Relaxed surfaces of CsLa5Ni12Ge12 (P2/c)

Miller indices refer to the conventional cell with roughly a = 31.7 Å, b = 4.2 Å, c = 8.3 Å, beta = 91.5°. A slab's termination, or an adsorbate's site, needn't be the most stable one. Unless it was free, the lattice is the bulk crystal's, which may come from another functional.

A (210) slab (6 Cs, 72 Ge, 30 La and 72 Ni atoms), relaxed in r2SCAN with the first 98 atoms held:
180
Lattice="8.354 0 0 -0.9804 32.7301 0 0 0 31.6515" pbc="T T F"
Ni 5.827 16.57 12.52
Ge 3.774 2.194 12.604
Ni 7.39 26.776 12.551
Ge 1.706 10.216 12.782
Ge 5.238 27.652 12.757
Ni 1.715 1.074 13.044
Ge 5.883 10.169 12.958
La -0.561 18.987 13.027
La 3.616 18.984 13.038
Ni 7.988 11.308 13.052
Ge 7.951 2.037 13.193
Ni 3.811 11.251 13.267
Ni 3.213 26.588 13.256
Ge 3.884 4.916 13.533
Ge 1.061 27.451 13.513
Ni 1.383 21.401 13.551
Ge 8.061 4.861 13.739
Ni 1.814 5.986 13.803
La 1.598 13.664 13.787
La 5.775 13.661 13.8
Ni 5.56 21.339 13.783
Ge 7.667 22.464 13.847
Ni 5.991 5.924 14.036
Ge 3.49 22.409 14.054
Ge 5.332 32.604 14.074
Ni 4.161 0.736 14.331
Ni 3.562 16.074 14.32
Ge -0.577 25.288 14.394
La 3.758 8.341 14.548
Ni 7.739 16.017 14.535
Ni 5.658 26.251 14.543
La 7.935 8.338 14.559
Ge 1.491 17.156 14.628
Ge 5.668 17.109 14.804
Ge 1.155 32.403 14.83
Ni -0.016 0.549 15.035
Ge 3.6 25.131 14.982
Ni 1.546 10.755 15.067
La 1.764 3.09 15.312
Ni 5.723 10.69 15.309
Ge 1.568 19.764 15.323
Ni 1.481 26.041 15.332
La 5.941 3.079 15.353
Ge 7.828 11.825 15.401
Ge 5.745 19.718 15.497
Ge 3.651 11.785 15.55
Ni -0.497 20.879 15.571
Ni 3.694 5.435 15.816
Ni 3.68 20.809 15.835
Cs 3.197 29.487 15.826
Cs 7.374 29.487 15.826
Ni 7.871 5.365 16.08
Ge 3.723 14.459 16.101
Ge 1.628 6.526 16.155
Ni 5.892 0.203 16.32
Ge 5.805 6.48 16.328
Ge 7.9 14.419 16.251
Ni 1.65 15.554 16.343
La 1.433 23.165 16.298
La 5.61 23.154 16.34
Ni 5.827 15.489 16.585
Ni 7.39 25.695 16.616
Ge 3.774 1.113 16.669
Ge 1.706 9.135 16.847
Ge 5.238 26.571 16.822
Ge 5.883 9.088 17.023
Ni 7.988 10.227 17.117
La 3.616 17.903 17.103
La 7.793 17.906 17.092
Ni 0.735 32.723 17.109
Ge 7.951 0.956 17.258
Ni 3.811 10.169 17.332
Ni 3.213 25.507 17.321
Ge 3.884 3.835 17.597
Ni 1.383 20.32 17.616
Ge 1.061 26.37 17.578
Ge 8.061 3.78 17.804
Ni 5.56 20.258 17.848
Ni 1.814 4.905 17.868
La 1.598 12.583 17.852
La 5.775 12.58 17.864
Ge 7.667 21.383 17.912
Ni 5.991 4.843 18.101
Ge 3.49 21.328 18.119
Ge 5.332 31.523 18.139
Ni 3.562 14.993 18.385
Ni 3.181 32.385 18.396
Ge -0.577 24.207 18.459
La 3.758 7.26 18.613
La 7.935 7.257 18.624
Ni 7.739 14.936 18.599
Ni 5.658 25.17 18.608
Ge 1.491 16.075 18.693
Ge 5.668 16.028 18.869
Ge 1.155 31.322 18.895
Ge 3.6 24.05 19.047
Ni 1.546 9.673 19.131
Ni 7.358 32.198 19.1
Ni 5.797 2.889 8.534
Ge 3.661 3.718 8.665
Ge 8.019 3.146 8.928
Ni 1.811 2.49 9.199
Ge 3.756 6.2 9.443
Ge 7.951 6.23 9.578
Ge 6.305 1.155 9.923
Ni 1.68 7.08 10.061
Ni 5.84 7.003 10.164
Ni 4.138 2.012 10.254
La 3.778 9.434 10.486
La 7.919 9.485 10.504
Ge 2.162 0.88 10.772
Ni -0.024 1.705 10.944
La 5.918 4.282 11.148
La 1.678 4.298 11.192
Ge 1.57 21.07 11.222
Ni 1.589 11.895 11.292
Ge 3.722 12.773 11.341
Ge 7.855 12.914 11.309
Ni 5.819 11.824 11.435
Ge 5.689 21.096 11.363
Cs 7.34 30.652 11.521
Cs 3.145 30.615 11.616
Ni -0.532 21.797 11.718
Ni 3.713 6.611 11.799
Ni 3.605 21.814 11.906
Ni 7.927 6.546 11.978
Ge 3.774 15.589 12.001
Ge 7.866 15.618 12.084
Ni 5.915 1.343 12.226
Ge 1.647 7.713 12.233
Ge 5.828 7.619 12.346
La 5.631 24.314 12.267
La 1.516 24.372 12.273
Ni 1.649 16.332 12.533
Ge 1.54 18.636 19.315
La 5.882 1.93 19.376
La 1.754 1.972 19.384
Ni 5.708 9.662 19.363
Ge 7.827 10.787 19.4
Ge 5.721 18.541 19.43
Ni 1.463 24.919 19.423
Ge 3.632 10.832 19.539
Ni 3.769 4.504 19.742
Ni -0.56 19.701 19.717
Ni 7.882 4.47 19.936
Ni 3.652 19.64 19.864
Cs 3.248 28.372 20.042
Ge 3.692 13.365 20.082
Cs 7.41 28.335 20.134
Ge 7.886 13.245 20.17
Ge 1.663 5.259 20.301
Ge 5.806 5.38 20.424
Ni 1.591 14.448 20.447
La 5.688 21.992 20.43
La 1.457 22.014 20.473
Ni 5.819 14.363 20.577
Ni 7.411 24.562 20.709
Ni 7.877 9.112 20.93
Ge 5.223 25.392 20.877
Ge 1.631 8.17 21.042
Ni 3.728 9.128 21.039
Ge 5.809 8.059 21.106
La 3.624 16.816 21.33
La 7.826 16.806 21.333
Ni 3.241 24.276 21.397
Ni 1.524 19.38 21.474
Ni 5.708 19.301 21.575
Ge 1.073 25.123 21.731
La 5.765 11.442 21.866
La 1.584 11.451 21.87
Ge -0.577 20.172 22.091
Ni 3.669 13.99 22.243
Ge 3.619 20.129 22.202
Ni 7.833 13.939 22.313
Ni 5.578 23.793 22.452
Ge -0.648 23.076 22.72
Ge 1.577 14.716 22.825
Ge 5.745 14.74 22.885
Ge 3.723 22.585 22.989
Ni 1.574 23.383 23.108

A (302) slab (6 Cs, 72 Ge, 30 La and 72 Ni atoms), relaxed in r2SCAN with the first 60 atoms held:
180
Lattice="4.2061 0 0 0 68.7911 0 0 0 29.6124" pbc="T T F"
Ge 0.304 12.433 13.438
Ge 2.193 17.965 13.408
Ge 3.902 46.828 13.438
Ge 2.014 52.36 13.408
Ni 2.468 11.394 13.461
Ge 0.078 23.342 13.454
Ge 2.012 28.746 13.495
Ni 1.738 45.789 13.461
Ge 4.129 57.738 13.454
Ge 2.194 63.142 13.495
Ge 4.099 34.135 13.561
Ge 0.107 68.53 13.561
Ni 0.12 16.857 13.68
Ni 2.214 22.265 13.74
Ni 4.086 51.252 13.68
Ni 1.992 56.66 13.74
Ni 4.081 27.665 13.783
Ni 1.966 33.059 13.814
Ni 0.125 62.06 13.783
Ni 2.24 67.454 13.814
Ni 0.408 4.058 13.9
Ge 2.494 5.046 13.935
Ni 3.798 38.454 13.9
Ge 1.712 39.441 13.935
La 2.124 14.659 14.673
La 2.082 49.055 14.673
Cs 0 8.204 14.806
La 4.2 20.003 14.764
La 2.097 25.402 14.806
La 4.2 30.801 14.848
Cs 0 42.6 14.806
La 0.006 54.398 14.764
La 2.11 59.797 14.806
La 0.006 65.197 14.848
La 2.082 1.749 14.94
La 2.124 36.145 14.94
Ge 1.712 11.362 15.677
Ni 3.798 12.35 15.712
Ge 2.494 45.758 15.677
Ni 0.408 46.746 15.712
Ni 1.966 17.745 15.798
Ni 4.081 23.139 15.83
Ni 2.24 52.14 15.798
Ni 0.125 57.535 15.83
Ni 2.214 28.539 15.872
Ni 0.12 33.947 15.933
Ni 1.992 62.935 15.872
Ni 4.086 68.343 15.933
Ge 4.099 16.669 16.051
Ge 2.012 22.057 16.118
Ge 0.107 51.065 16.051
Ge 2.194 56.453 16.118
Ge 3.902 3.975 16.174
Ni 1.738 5.014 16.151
Ge 0.078 27.461 16.158
Ge 2.193 32.839 16.204
Ge 0.304 38.371 16.174
Ni 2.468 39.41 16.151
Ge 4.129 61.857 16.158
Ge 2.014 67.235 16.204
Ge 3.979 0.607 8.512
Ge 2.187 29.506 8.51
Ge 0.232 34.959 8.515
Ge 4.127 58.509 8.489
Ge 2.017 63.97 8.531
Ni 0.093 30.463 8.609
Ni 2.017 59.464 8.579
Ni 4.112 64.915 8.616
Ni 1.854 1.519 8.745
Ni 2.356 35.87 8.754
Ge 4.154 55.894 9.535
Ge 2.167 26.879 9.584
Ge 0.106 32.475 9.717
Ge 2.013 61.482 9.669
Ge 4.106 66.938 9.692
Ni 4.101 60.391 9.936
Ni 2.225 31.375 9.954
Ni 0.314 36.752 10.05
Ni 1.983 65.835 9.979
Ni 3.894 2.393 10.054
Ge 1.799 3.366 10.092
Ge 2.41 37.725 10.094
Ni 0.067 26.159 10.246
Ni 2.052 55.176 10.203
Cs 0.108 6.539 10.82
Cs 4.091 40.921 10.82
La 0.033 29.047 10.922
La 2.059 58.04 10.89
La 2.137 23.711 11.04
La 4.151 52.771 10.96
La 4.176 63.52 10.955
La 2.096 0.091 11.058
La 2.269 12.906 11.073
La 0.075 18.233 11.14
La 2.113 34.449 11.061
La 1.932 47.33 11.088
Ge 2.423 9.795 11.707
Ge 1.778 44.204 11.693
Ge 4.048 49.492 11.935
Ni 4.18 55.808 11.947
Ni 0.317 10.683 11.963
Ge 0.155 15.031 11.959
Ge 2.184 20.425 12.016
Ni 2.133 26.808 11.988
Ni 3.885 45.086 11.959
Ni 2.164 61.273 12.049
Ni 2.256 16.046 12.142
Ni 4.11 32.274 12.126
Ni 1.946 50.476 12.118
Ni 0.079 66.697 12.09
Ni 0.087 21.437 12.184
Ge 0.321 2.345 12.332
Ni 2.482 3.374 12.342
Ge 2.028 31.192 12.329
Ge 3.883 36.732 12.33
Ni 1.722 37.762 12.344
Ge 0.041 60.199 12.307
Ge 2.161 65.61 12.341
Ge 2.079 54.746 12.423
Ge 0.025 25.752 12.467
Ge 0.025 25.052 17.145
Ge 2.079 64.848 17.189
Ni 1.722 13.042 17.268
Ge 3.883 14.072 17.282
Ge 2.028 19.612 17.284
Ni 2.482 47.43 17.27
Ge 0.321 48.459 17.28
Ge 2.161 53.984 17.271
Ge 0.041 59.396 17.306
Ni 0.087 29.367 17.428
Ni 1.946 0.327 17.494
Ni 4.11 18.529 17.487
Ni 2.256 34.758 17.471
Ni 0.079 52.898 17.523
Ni 2.133 23.996 17.625
Ge 2.184 30.378 17.596
Ni 0.317 40.12 17.65
Ni 2.164 58.322 17.564
Ge 4.048 1.312 17.677
Ni 3.885 5.718 17.653
Ge 0.155 35.772 17.654
Ni 4.18 63.787 17.665
Ge 1.778 6.6 17.919
Ge 2.423 41.009 17.905
La 1.932 3.474 18.524
La 0.075 32.571 18.472
La 2.269 37.898 18.54
La 2.113 16.354 18.552
La 2.137 27.092 18.572
La 2.096 50.712 18.555
La 0.033 21.757 18.69
La 4.176 56.075 18.657
La 2.059 61.555 18.723
La 4.151 66.824 18.652
Cs 4.091 9.883 18.793
Cs 0.108 44.265 18.792
Ni 0.067 24.645 19.367
Ni 2.052 64.419 19.41
Ge 2.41 13.078 19.518
Ge 1.799 47.438 19.52
Ni 0.314 14.052 19.563
Ni 3.894 48.411 19.559
Ni 1.983 53.76 19.634
Ni 2.225 19.429 19.658
Ni 4.101 59.204 19.677
Ge 0.106 18.329 19.895
Ge 4.106 52.657 19.92
Ge 2.013 58.113 19.943
Ge 2.167 23.925 20.028
Ge 4.154 63.701 20.078
Ni 2.356 14.934 20.858
Ni 1.854 49.285 20.867
Ni 0.093 20.341 21.004
Ni 4.112 54.68 20.996
Ni 2.017 60.131 21.033
Ge 0.232 15.845 21.097
Ge 2.187 21.298 21.103
Ge 3.979 50.196 21.101
Ge 2.017 55.625 21.081
Ge 4.127 61.086 21.123

A (10-1) slab (4 Cs, 48 Ge, 20 La and 48 Ni atoms), relaxed in r2SCAN with the first 65 atoms held:
120
Lattice="4.2061 0 0 0 32.4787 0 0 0 33.6641" pbc="T T F"
Ge 4.099 24.492 12.443
Ni 1.966 8.056 12.69
Ge 2.494 2.032 12.886
Ni 0.125 18.195 12.863
Ge 3.902 27.311 12.987
La 4.2 10.488 13.192
Ge 2.194 19.238 13.27
Ni 0.408 2.808 13.499
Ni 1.738 28.163 13.583
Ni 2.214 12.918 13.703
Ge 2.193 21.884 13.808
La 2.082 5.284 14.026
Ge 0.078 13.956 14.11
Ni 0.12 22.939 14.244
Cs 0 31.53 14.384
Ni 4.086 7.644 14.525
Ge 4.129 16.626 14.659
La 2.124 25.298 14.743
Ge 2.014 8.698 14.961
Ni 1.992 17.665 15.065
Ni 2.468 2.419 15.186
Ni 3.798 27.774 15.27
Ge 2.012 11.344 15.498
La 0.006 20.094 15.577
Ge 0.304 3.271 15.782
Ni 4.081 12.387 15.905
Ge 1.712 28.55 15.882
Ni 2.24 22.527 16.078
Ge 0.107 6.09 16.326
La 2.097 14.817 16.418
Ge 0.107 23.544 16.51
Ni 2.24 7.107 16.758
Ni 4.081 17.247 16.931
Ge 1.712 1.084 16.954
Ge 0.304 26.363 17.055
La 0.006 9.539 17.26
Ge 2.012 18.29 17.338
Ni 3.798 1.859 17.567
Ni 2.468 27.214 17.651
Ni 1.992 11.969 17.771
Ge 2.014 20.936 17.876
La 2.124 4.336 18.094
Ge 4.129 13.007 18.178
Ni 4.086 21.99 18.312
Cs 0 30.582 18.452
Ni 0.12 6.695 18.593
Ge 0.078 15.678 18.726
La 2.082 24.35 18.811
Ge 2.193 7.75 19.029
Ni 2.214 16.716 19.133
Ni 1.738 1.471 19.254
Ni 0.408 26.826 19.338
Ge 2.194 10.396 19.566
La 4.2 19.146 19.645
Ge 3.902 2.322 19.85
Ni 0.125 11.439 19.973
Ge 2.494 27.602 19.95
Ni 1.966 21.578 20.146
Ge 4.099 5.142 20.394
La 2.11 13.869 20.486
Ge 4.099 22.595 20.578
Ni 1.966 6.159 20.826
Ge 2.494 0.135 21.022
Ni 0.125 16.299 20.999
Ge 3.902 25.415 21.123
Ge 0.08 8.4 8.153
Ge 1.788 3.266 8.841
Ni 2.183 9.103 8.774
Ge 0.305 28.157 9.004
La 0.022 11.579 9.15
Ni 3.899 3.719 9.554
Ni 2.424 28.791 9.667
La 2.133 6.324 9.756
Ge 2.042 22.827 9.774
Ge 0.024 14.868 9.874
Cs 0.014 32.467 9.931
Ni 2.125 13.873 9.986
Ni 4.143 23.641 10.336
La 2.229 26.177 10.412
Ni 0.098 8.672 10.48
Ge 0.057 17.599 10.547
Ge 2.175 9.684 10.969
Ni 2.168 18.389 11.147
Ni 1.791 3.459 11.158
La 4.184 20.956 11.322
Ni 0.382 28.721 11.254
Ge 2.106 12.196 11.513
Ni 0 13.351 11.75
Ge 3.949 4.306 11.754
Ge 2.468 29.515 11.83
Ni 1.966 23.462 12.031
Ge 4.095 7.023 12.217
La 2.128 15.761 12.245
La 4.191 8.604 21.423
Ge 2.198 17.329 21.442
Ni 0.408 0.939 21.598
Ni 1.748 26.236 21.711
Ni 2.085 11.013 21.934
Ge 2.169 19.918 21.878
Ge 4.195 12.165 22.162
Ni 0.089 20.963 22.326
La 2.243 3.495 22.449
Ni 4.16 5.965 22.53
Ge 4.137 14.684 22.714
Cs 0.007 29.693 22.93
La 2.131 23.379 23.038
Ge 2.062 6.789 23.13
Ni 2.451 0.877 23.179
Ni 2.009 15.702 23.188
Ni 3.866 25.996 23.319
Ni 4.164 10.492 23.692
Ge 2.064 9.495 23.807
Ge 0.332 1.487 23.854
La 4.202 18.103 23.873
Ni 2.179 20.684 24.023
Ge 1.755 26.426 24.034
La 2.092 12.805 24.526
Ge 0.074 21.406 24.627
Ni 4.133 15.306 24.895
Ge 2.032 16.027 25.506

A (10-1) slab (4 Cs, 48 Ge, 20 La and 48 Ni atoms), relaxed in r2SCAN with the first 57 atoms held:
120
Lattice="4.2061 0 0 0 32.4787 0 0 0 32.4787" pbc="T T F"
Ge 4.099 5.142 12.505
La 2.11 13.869 12.598
Ge 4.099 22.595 12.69
Ni 1.966 6.159 12.938
Ge 2.494 0.135 13.134
Ni 0.125 16.299 13.111
Ge 3.902 25.415 13.234
La 4.2 8.591 13.439
Ge 2.194 17.341 13.518
Ni 0.408 0.911 13.746
Ni 1.738 26.266 13.83
Ni 2.214 11.021 13.951
Ge 2.193 19.988 14.055
La 2.082 3.388 14.273
Ge 0.078 12.059 14.357
Ni 0.12 21.042 14.491
Cs 0 29.634 14.632
Ni 4.086 5.747 14.772
Ge 4.129 14.73 14.906
La 2.124 23.401 14.99
Ge 2.014 6.801 15.208
Ni 1.992 15.768 15.313
Ni 2.468 0.523 15.433
Ni 3.798 25.878 15.517
Ge 2.012 9.448 15.746
La 0.006 18.198 15.824
Ge 0.304 1.374 16.029
Ge 1.712 26.653 16.13
Ni 4.081 10.49 16.153
Ni 2.24 20.63 16.326
Ge 0.107 4.194 16.573
La 2.097 12.92 16.666
Ge 0.107 21.647 16.758
Ni 2.24 5.211 17.006
Ni 4.081 15.35 17.179
Ge 1.712 31.666 17.202
Ge 0.304 24.466 17.302
La 0.006 7.643 17.507
Ge 2.012 16.393 17.586
Ni 3.798 32.442 17.814
Ni 2.468 25.318 17.898
Ni 1.992 10.073 18.019
Ge 2.014 19.039 18.123
La 2.124 2.439 18.341
Ge 4.129 11.111 18.425
Ni 4.086 20.094 18.559
Cs 0 28.685 18.7
Ni 0.12 4.799 18.84
Ge 0.078 13.781 18.974
La 2.082 22.453 19.058
Ge 2.193 5.853 19.276
Ni 2.214 14.82 19.381
Ni 1.738 32.053 19.501
Ni 0.408 24.929 19.585
Ge 2.194 8.499 19.814
La 4.2 17.25 19.892
Ge 3.902 0.426 20.097
Ge 0.075 6.519 8.409
Ge 0.111 23.667 8.56
La 2.103 15.089 8.693
Ni 2.217 22.723 8.736
Ni 2.177 7.197 9.035
Ge 1.791 1.395 9.087
Ge 0.21 26.341 9.217
Ge 2.11 18.28 9.295
La 0.002 9.704 9.444
Ni 0.003 17.276 9.437
Ni 3.902 1.853 9.803
Ge 4.193 13.038 9.905
Ni 2.338 27.01 9.908
La 2.131 4.436 10.033
Ge 2.153 20.877 10.065
Ni 2.087 12.064 10.228
Cs 4.205 30.625 10.184
Ni 0.063 22.016 10.329
Ni 0.086 6.789 10.74
Ge 4.196 15.544 10.941
La 2.14 24.424 10.86
Ni 2.089 16.718 11.136
Ge 2.163 7.811 11.224
Ni 1.794 1.571 11.407
Ni 0.306 26.907 11.497
Ge 2.087 10.356 11.748
La 0.022 19.115 11.719
Ni 4.182 11.516 11.925
Ge 3.952 2.415 12.009
Ge 2.399 27.686 12.09
Ni 1.942 21.565 12.289
Ni 0.126 9.541 20.212
Ge 2.507 25.654 20.243
Ge 4.169 3.158 20.574
Ni 2.098 19.599 20.559
La 2.103 12 20.765
Ge 4.189 20.783 20.756
Ni 2.041 4.195 21.043
Ge 2.485 30.693 21.245
Ge 3.963 23.424 21.329
Ni 4.182 14.393 21.359
Ge 2.085 15.561 21.549
La 0.017 6.616 21.631
Ni 0.4 31.487 21.828
Ni 1.808 24.202 21.981
Ni 2.111 9.107 22.163
Ni 4.196 19.049 22.251
Ge 0.004 10.257 22.427
Ge 2.091 18.053 22.574
La 2.264 1.546 22.695
Ni 0.005 3.97 22.722
Ni 2.077 13.831 23.054
La 2.109 21.297 23.094
Cs 0.124 27.633 23.103
Ge 4.182 12.837 23.208
Ge 2.112 4.819 23.33
Ni 2.451 31.402 23.411
Ni 3.922 23.799 23.576
Ni 0.001 8.392 23.724
La 4.198 16.037 23.79
Ge 2.106 7.47 23.923
Ge 0.334 32.015 24.087
Ge 1.809 24.226 24.314

A (201) slab (4 Cs, 48 Ge, 20 La and 48 Ni atoms), relaxed in r2SCAN with the first 53 atoms held:
120
Lattice="4.2061 0 0 0 36.2405 0 0 0 31.2572" pbc="T T F"
La 4.2 17.844 12.514
Ge 2.193 30.76 12.585
Ni 2.214 26.45 12.711
La 2.124 12.521 12.989
Ge 0.078 25.408 13.109
Ni 4.081 21.075 13.24
Ni 0.408 1.897 13.344
Ge 2.494 2.883 13.275
Ge 0.107 33.807 13.465
Ge 2.012 20.03 13.642
Cs 0 6.116 13.806
Ni 1.966 15.708 13.781
Ni 2.24 32.765 13.831
Ge 2.194 28.442 13.97
Ge 4.099 14.665 14.146
Ge 1.712 9.349 14.337
Ni 3.798 10.335 14.267
Ni 0.125 27.397 14.371
Ge 4.129 23.065 14.502
La 2.082 35.952 14.623
Ni 1.992 22.023 14.901
Ge 2.014 17.712 15.027
La 0.006 30.629 15.098
Ni 4.086 16.639 15.414
Ni 1.738 3.087 15.481
Ge 3.902 2.056 15.614
Ge 3.902 12.215 15.643
La 2.11 25.256 15.629
Ni 1.738 11.184 15.776
Ni 4.086 33.872 15.843
La 0.006 19.883 16.159
Ge 2.014 32.799 16.23
Ni 1.992 28.488 16.356
La 2.082 14.559 16.635
Ge 4.129 27.447 16.755
Ge 1.712 4.922 16.92
Ni 0.125 23.114 16.886
Ni 3.798 3.936 16.99
Ge 4.099 35.846 17.111
Ge 2.194 22.069 17.287
Ni 2.24 17.747 17.426
Cs 0 8.155 17.451
Ni 1.966 34.803 17.476
Ge 2.012 30.481 17.616
Ge 0.107 16.704 17.792
Ni 0.408 12.374 17.913
Ge 2.494 11.388 17.983
Ni 4.081 29.436 18.017
Ge 0.078 25.103 18.148
La 2.124 1.751 18.268
Ni 2.214 24.062 18.547
Ge 2.193 19.751 18.672
La 4.2 32.668 18.744
Ge 3.988 34.119 8.362
Ni 1.865 35.055 8.487
Ge 2.021 28.759 8.94
Ni 4.115 29.698 8.927
La 0.089 15.619 9.111
Ge 4.151 23.322 9.486
Ni 2.041 24.273 9.467
Ge 1.805 0.799 9.626
La 2.264 10.365 9.608
Ni 3.899 36.065 9.697
Ge 2.198 17.861 9.777
Ge 4.101 31.812 9.796
Cs 0.123 4.033 10.019
Ni 0.097 18.839 9.988
Ni 1.978 30.755 10.208
Ge 0.158 12.559 10.26
Ge 2.025 26.391 10.335
Ni 2.26 13.617 10.351
Ge 2.418 7.341 10.549
Ni 0.312 8.262 10.722
Ni 4.113 25.344 10.723
Ge 0.054 20.965 10.869
La 2.096 33.893 10.939
Ni 2.178 19.882 11.17
Ge 2.216 15.693 11.422
La 4.187 28.549 11.394
Ni 0.139 14.533 11.72
Ni 2.505 1.062 11.854
La 2.085 23.135 11.938
Ge 0.344 0.044 11.957
Ge 0.301 10.15 12.034
Ni 2.456 9.116 12.112
Ni 0.113 31.817 12.2
Ni 0.115 18.7 19.045
Ni 2.456 5.151 19.146
Ge 0.302 4.117 19.222
Ge 0.338 14.24 19.296
La 2.088 27.341 19.275
Ni 2.499 13.22 19.396
Ni 0.128 35.959 19.55
Ge 2.206 34.82 19.839
La 4.185 22.011 19.86
Ni 2.153 30.632 20.071
La 2.098 16.644 20.31
Ge 0.027 29.494 20.36
Ni 0.31 6.002 20.54
Ni 4.118 25.287 20.625
Ge 2.417 6.926 20.71
Ni 2.251 0.642 20.926
Ge 2.024 24.203 20.916
Ge 0.151 1.7 21.012
Ni 1.975 19.802 21.049
Cs 0.128 10.252 21.225
Ni 0.056 31.573 21.435
Ge 4.098 18.741 21.451
Ge 2.16 32.643 21.513
La 2.26 3.901 21.649
Ge 1.802 13.5 21.626
Ni 3.897 14.473 21.56
Ni 2.043 26.337 21.792
Ge 4.155 27.32 22.001
La 0.068 34.89 22.166
Ni 4.113 20.859 22.322
Ge 2.02 21.81 22.301
La 2.085 29.595 22.671
Ni 1.859 15.488 22.759
Ge 3.982 16.422 22.897

A (310) slab (6 Cs, 72 Ge, 30 La and 72 Ni atoms), relaxed in r2SCAN with the first 68 atoms held:
180
Lattice="8.354 0 0 -0.9804 34.0547 0 0 0 28.1122" pbc="T T F"
La 3.616 17.725 11.988
La 7.793 17.73 11.978
La 5.775 12.349 12.109
La 1.598 12.354 12.097
Cs 3.197 29.379 12.103
Cs 7.374 29.379 12.103
La 3.758 6.978 12.217
La 7.935 6.974 12.228
La 1.764 1.674 12.348
La 5.941 1.658 12.388
Ni 7.39 25.52 12.435
Ge 5.238 26.365 12.743
Ni 1.383 20.064 12.785
Ni 3.562 14.684 12.913
Ni 1.546 9.313 13.02
Ni 5.56 19.975 13.009
Ni 4.912 32.741 13.004
Ni 3.694 3.942 13.129
Ni 7.739 14.601 13.12
Ni 3.213 25.25 13.112
Ge 7.667 21.084 13.207
Ni 5.723 9.22 13.252
Ge 1.491 15.721 13.349
Ni 7.871 3.84 13.383
Ge 3.49 21.005 13.406
Ge 7.828 10.336 13.479
Ge 5.668 15.653 13.518
Ge 1.061 26.075 13.47
Ge 2.794 33.603 13.46
Ge 1.628 4.984 13.596
Ge 3.651 10.278 13.623
Ge 5.805 4.918 13.762
Ni 0.735 32.439 13.763
Ge 6.971 33.377 14.026
Ge -0.577 23.822 14.087
Ni 5.658 24.761 14.349
Ge 1.568 18.227 14.35
Ge 3.723 12.867 14.489
Ge 5.745 18.161 14.517
Ge 1.706 7.492 14.594
Ge 7.9 12.809 14.633
Ge 5.332 31.125 14.642
Ge 3.884 2.14 14.707
Ni -0.497 19.305 14.729
Ge 3.6 23.597 14.652
Ge 5.883 7.424 14.764
Ge 8.061 2.061 14.905
Ni 1.65 13.925 14.86
Ni 7.988 8.544 14.992
Ni 3.68 19.203 14.983
Ni 3.181 31.95 15
Ni 1.814 3.171 15.103
Ni 5.827 13.832 15.092
Ni 1.481 24.458 15.108
Ni 3.811 8.461 15.199
Ni 5.991 3.081 15.327
Ge 1.155 30.835 15.369
La 1.433 21.487 15.724
Ni 7.358 31.68 15.677
La 5.61 21.471 15.764
La 3.616 16.167 15.895
La 7.793 16.171 15.884
La 1.598 10.796 16.003
La 5.775 10.791 16.015
Cs 3.197 27.821 16.009
Cs 7.374 27.821 16.009
La 3.758 5.42 16.124
La 7.935 5.415 16.134
Cs 2.778 31.178 8.175
La 1.551 14.149 8.436
La 3.8 8.797 8.536
La 7.928 8.778 8.522
La 1.736 3.506 8.655
La 5.967 3.506 8.673
Ge 5.633 27.843 9.082
Ge 1.473 27.597 9.212
Ge -0.59 22.567 9.292
Ge 3.832 1.279 9.424
Ge 1.711 6.623 9.428
Ge 7.886 11.936 9.444
Ge 1.568 17.235 9.423
Ni 1.523 21.661 9.424
Ge 3.583 22.631 9.446
Ge 5.893 6.615 9.494
Ni 1.635 10.879 9.463
Ge 3.731 11.89 9.462
Ni 3.663 16.237 9.519
Ge 5.75 17.19 9.511
Ni 5.665 21.688 9.541
Ni -0.637 27.137 9.541
Ni 5.987 0.452 9.648
Ni 3.812 5.556 9.613
Ni 5.823 10.831 9.598
Ni 7.846 16.229 9.582
Ni 3.579 27.139 9.603
Ge 8.114 1.241 9.742
Ni 7.989 5.529 9.698
Ni 1.828 0.295 10.068
Ge -0.592 24.988 10.202
Ge 1.536 19.637 10.479
Ni 5.704 26.095 10.527
Ge 3.741 14.239 10.632
Ge 5.701 19.691 10.654
Ge 3.542 25.185 10.735
Ge 1.688 8.959 10.759
Ge 7.839 14.285 10.784
Ni -0.537 20.766 10.837
Ge 5.197 32.548 10.767
Ge 3.858 3.592 10.867
Ge 5.871 8.949 10.929
Ge 8.042 3.63 11.044
Ni 7.966 10.109 11.03
Ni 1.638 15.372 10.957
Ni 3.584 20.76 10.982
Ni 1.8 4.798 11.135
Ni 5.756 15.405 11.069
Ni 1.364 26.081 11.084
Ni 3.117 33.584 11.06
Ni 5.915 4.757 11.248
Ni 3.763 10.075 11.154
Ge 1.057 32.532 11.468
Ni 7.194 33.44 11.559
La 1.468 23.06 11.79
La 5.605 23.065 11.852
La 1.765 0.079 16.261
La 5.901 0.082 16.328
Ni 7.458 23.824 16.439
Ge 5.259 24.696 16.632
Ni 1.474 18.396 16.862
Ni 1.619 7.741 17.043
Ni 3.616 13.07 16.958
Ni 5.594 18.351 16.977
Ni 5.019 31.11 17.026
Ni 3.789 2.387 17.129
Ni 7.766 13.036 17.081
Ge 7.701 19.527 17.068
Ni 3.251 23.573 17.06
Ni 5.737 7.772 17.156
Ge 1.508 14.197 17.183
Ge 3.539 19.549 17.247
Ni 7.909 2.372 17.274
Ge 7.89 8.859 17.329
Ge 5.692 14.188 17.353
Ge 1.125 24.485 17.374
Ge 2.842 32.017 17.368
Ge 1.67 3.454 17.458
Ge 3.633 8.906 17.48
Ge 5.839 3.507 17.634
Ni 0.68 31.098 17.587
Ge 6.973 32.189 17.916
Ni 5.562 22.883 18.024
Ge 7.651 22.014 18.334
Ni 7.754 17.628 18.417
Ni 7.882 6.915 18.53
Ni 1.555 12.315 18.514
Ni 3.582 17.587 18.499
Ni 2.816 30.088 18.528
Ni 1.705 1.456 18.571
Ge 1.624 5.954 18.601
Ni 3.711 6.907 18.593
Ni 5.742 12.268 18.65
Ge 1.494 16.54 18.622
Ni 1.468 22.63 18.639
Ni 7.029 30.029 18.575
Ge 3.787 0.516 18.667
Ni 5.852 1.481 18.688
Ge 5.806 5.908 18.69
Ge 7.845 11.21 18.666
Ge 3.647 11.256 18.65
Ge 5.679 16.519 18.681
Ge 3.615 21.836 18.683
Ge 7.963 0.565 18.814
Ge 4.913 29.597 18.916
Ge 0.771 29.356 19.039
La 5.679 19.634 19.449
La 1.429 19.661 19.43
La 3.581 14.35 19.577
La 7.81 14.368 19.59
La 5.824 8.996 19.676
Cs 6.928 25.94 19.877
